Relaxed surfaces of TmPt2Si (Pnma)

Miller indices refer to the conventional cell with roughly a = 7.2 Å, b = 6.9 Å, c = 5.5 Å. A slab's termination, or an adsorbate's site, needn't be the most stable one. Unless it was free, the lattice is the bulk crystal's, which may come from another functional.

A (101) slab with H added as an adsorbate (1 H, 16 Pt, 8 Si and 8 Tm atoms), relaxed in RPBE with the first 17 atoms held:
33
Lattice="7.0091 0 0 0 9.1557 0 0 0 23.139" pbc="T T F"
Tm 5.257 7.468 6.577
Tm 1.752 2.992 6.821
Pt 3.89 0.845 7.037
Pt 6.624 0.845 7.037
Si 1.752 5.903 7.149
Si 5.257 2.814 7.727
Pt 3.85 4.87 7.738
Pt 6.664 4.87 7.738
Si 1.752 0.359 7.998
Pt 0.348 7.554 8.514
Pt 3.156 7.554 8.514
Pt 0.356 2.477 9.326
Pt 3.148 2.477 9.326
Si 5.257 6.518 9.27
Tm 5.257 0.37 9.643
Tm 1.752 5.185 9.989
Tm 5.257 3.97 10.65
Tm 1.767 8.8 10.963
Pt 3.836 6.603 11.295
Si 1.767 2.638 11.374
Pt 6.628 6.839 11.405
Pt 3.862 1.579 12.117
Pt 6.659 1.624 12.076
Si 5.309 8.785 12.63
Pt 3.134 4.249 12.926
Pt 0.323 4.303 12.898
Si 1.75 6.344 12.881
Si 5.246 3.24 13.484
Pt 3.114 8.311 13.514
Tm 5.204 6.152 13.842
Pt 0.327 8.258 13.77
Tm 1.695 1.652 14.056
H 0.291 9.087 15.195

A (101) slab with H added as an adsorbate (1 H, 16 Pt, 8 Si and 8 Tm atoms), relaxed in RPBE with the first 17 atoms held:
33
Lattice="7.0091 0 0 0 9.1557 0 0 0 23.139" pbc="T T F"
Tm 5.257 7.468 6.577
Tm 1.752 2.992 6.821
Pt 3.89 0.845 7.037
Pt 6.624 0.845 7.037
Si 1.752 5.903 7.149
Si 5.257 2.814 7.727
Pt 3.85 4.87 7.738
Pt 6.664 4.87 7.738
Si 1.752 0.359 7.998
Pt 0.348 7.554 8.514
Pt 3.156 7.554 8.514
Pt 0.356 2.477 9.326
Pt 3.148 2.477 9.326
Si 5.257 6.518 9.27
Tm 5.257 0.37 9.643
Tm 1.752 5.185 9.989
Tm 5.257 3.97 10.65
Tm 1.752 8.787 11.001
Pt 3.862 6.68 11.306
Pt 6.652 6.68 11.306
Si 1.752 2.636 11.359
Pt 3.856 1.601 12.086
Pt 6.658 1.601 12.086
Si 5.257 8.808 12.645
Pt 0.347 4.256 12.929
Pt 3.158 4.256 12.929
Si 1.752 6.316 12.898
Si 5.257 3.126 13.596
Pt 0.39 8.309 13.593
Pt 3.115 8.309 13.593
Tm 5.257 6.141 13.78
Tm 1.752 1.717 14.056
H 5.257 2.621 15.034

A (101) slab with H added as an adsorbate (1 H, 16 Pt, 8 Si and 8 Tm atoms), relaxed in RPBE with the first 17 atoms held:
33
Lattice="7.0091 0 0 0 9.1557 0 0 0 23.139" pbc="T T F"
Tm 5.257 7.468 6.577
Tm 1.752 2.992 6.821
Pt 3.89 0.845 7.037
Pt 6.624 0.845 7.037
Si 1.752 5.903 7.149
Si 5.257 2.814 7.727
Pt 3.85 4.87 7.738
Pt 6.664 4.87 7.738
Si 1.752 0.359 7.998
Pt 0.348 7.554 8.514
Pt 3.156 7.554 8.514
Pt 0.356 2.477 9.326
Pt 3.148 2.477 9.326
Si 5.257 6.518 9.27
Tm 5.257 0.37 9.643
Tm 1.752 5.185 9.989
Tm 5.257 3.97 10.65
Tm 1.749 8.804 10.961
Pt 6.601 6.687 11.306
Si 1.783 2.634 11.379
Pt 3.817 6.726 11.355
Pt 3.867 1.527 12.082
Pt 6.684 1.614 12.156
Si 5.333 8.772 12.624
Pt 0.432 4.31 12.838
Pt 3.242 4.253 12.937
Si 1.847 6.345 12.917
Si 5.348 3.26 13.466
Pt 0.539 8.313 13.492
Pt 3.317 8.289 13.841
Tm 5.308 6.163 13.868
Tm 1.877 1.645 14.066
H 4.028 7.731 15.245

A (101) slab with OH added as an adsorbate (1 H, 1 O, 16 Pt, 8 Si and 8 Tm atoms), relaxed in RPBE with the first 17 atoms held:
34
Lattice="7.0091 0 0 0 9.1557 0 0 0 23.139" pbc="T T F"
Tm 5.257 7.468 6.577
Tm 1.752 2.992 6.821
Pt 3.89 0.845 7.037
Pt 6.624 0.845 7.037
Si 1.752 5.903 7.149
Si 5.257 2.814 7.727
Pt 3.85 4.87 7.738
Pt 6.664 4.87 7.738
Si 1.752 0.359 7.998
Pt 0.348 7.554 8.514
Pt 3.156 7.554 8.514
Pt 0.356 2.477 9.326
Pt 3.148 2.477 9.326
Si 5.257 6.518 9.27
Tm 5.257 0.37 9.643
Tm 1.752 5.185 9.989
Tm 5.257 3.97 10.65
Tm 1.752 8.81 11.008
Pt 3.861 6.685 11.297
Pt 6.652 6.686 11.297
Si 1.753 2.623 11.427
Pt 3.856 1.614 12.118
Pt 6.659 1.615 12.119
Si 5.258 8.82 12.639
Pt 0.34 4.303 12.849
Pt 3.166 4.303 12.85
Si 1.753 6.344 12.904
Si 5.257 3.27 13.454
Pt 0.389 8.303 13.574
Pt 3.117 8.303 13.574
Tm 5.257 6.19 13.815
Tm 1.753 1.745 14.361
O 1.757 2.038 16.325
H 1.761 2.134 17.282

A (101) slab with OH added as an adsorbate (1 H, 1 O, 16 Pt, 8 Si and 8 Tm atoms), relaxed in RPBE with the first 17 atoms held:
34
Lattice="7.0091 0 0 0 9.1557 0 0 0 23.139" pbc="T T F"
Tm 5.257 7.468 6.577
Tm 1.752 2.992 6.821
Pt 3.89 0.845 7.037
Pt 6.624 0.845 7.037
Si 1.752 5.903 7.149
Si 5.257 2.814 7.727
Pt 3.85 4.87 7.738
Pt 6.664 4.87 7.738
Si 1.752 0.359 7.998
Pt 0.348 7.554 8.514
Pt 3.156 7.554 8.514
Pt 0.356 2.477 9.326
Pt 3.148 2.477 9.326
Si 5.257 6.518 9.27
Tm 5.257 0.37 9.643
Tm 1.752 5.185 9.989
Tm 5.257 3.97 10.65
Tm 1.724 8.799 11.014
Pt 3.821 6.671 11.275
Pt 6.613 6.707 11.344
Si 1.737 2.632 11.39
Pt 3.895 1.567 11.96
Pt 6.684 1.659 12.211
Si 5.358 8.798 12.627
Pt 3.083 4.27 12.825
Si 1.696 6.336 12.903
Pt 0.242 4.283 13.065
Si 5.116 3.127 13.583
Pt 3.213 8.293 13.572
Pt 0.484 8.366 13.632
Tm 5.227 6.148 13.796
Tm 2.136 1.757 14.147
O 4.508 2.361 15.09
H 4.997 1.533 15.267

A (101) slab (16 Pt, 8 Si and 8 Tm atoms), relaxed in RPBE with the first 17 atoms held:
32
Lattice="7.0091 0 0 0 9.1557 0 0 0 23.139" pbc="T T F"
Tm 5.257 7.468 6.577
Tm 1.752 2.992 6.821
Pt 3.89 0.845 7.037
Pt 6.624 0.845 7.037
Si 1.752 5.903 7.149
Si 5.257 2.814 7.727
Pt 3.85 4.87 7.738
Pt 6.664 4.87 7.738
Si 1.752 0.359 7.998
Pt 0.348 7.554 8.514
Pt 3.156 7.554 8.514
Pt 0.356 2.477 9.326
Pt 3.148 2.477 9.326
Si 5.257 6.518 9.27
Tm 5.257 0.37 9.643
Tm 1.752 5.185 9.989
Tm 5.257 3.97 10.65
Tm 1.752 8.786 10.996
Pt 3.859 6.676 11.314
Pt 6.654 6.676 11.314
Si 1.753 2.639 11.372
Pt 3.853 1.601 12.121
Pt 6.661 1.601 12.121
Si 5.258 8.793 12.642
Pt 0.345 4.284 12.9
Pt 3.161 4.283 12.901
Si 1.753 6.344 12.905
Si 5.257 3.251 13.488
Pt 0.384 8.309 13.605
Pt 3.122 8.31 13.605
Tm 5.257 6.166 13.821
Tm 1.753 1.679 14.062
